Relaxed surfaces of LuSeI (Pmmn)

Miller indices refer to the conventional cell with roughly a = 4.2 Å, b = 5.5 Å, c = 10.3 Å. A slab's termination, or an adsorbate's site, needn't be the most stable one. Unless it was free, the lattice is the bulk crystal's, which may come from another functional.

A (001) slab (4 I, 4 Lu and 4 Se atoms), relaxed in r2SCAN:
12
Lattice="4.1348 0 0 0 5.5318 0 0 0 31.1143" pbc="T T F"
I 3.101 4.149 7.605
Lu 1.034 4.149 9.756
Se 1.034 1.383 10.09
Se 3.101 4.149 11.655
Lu 3.101 1.383 11.987
I 1.034 1.383 14.139
I 3.101 4.149 16.976
Lu 1.034 4.149 19.127
Se 1.034 1.383 19.46
Se 3.101 4.149 21.024
Lu 3.101 1.383 21.358
I 1.034 1.383 23.51
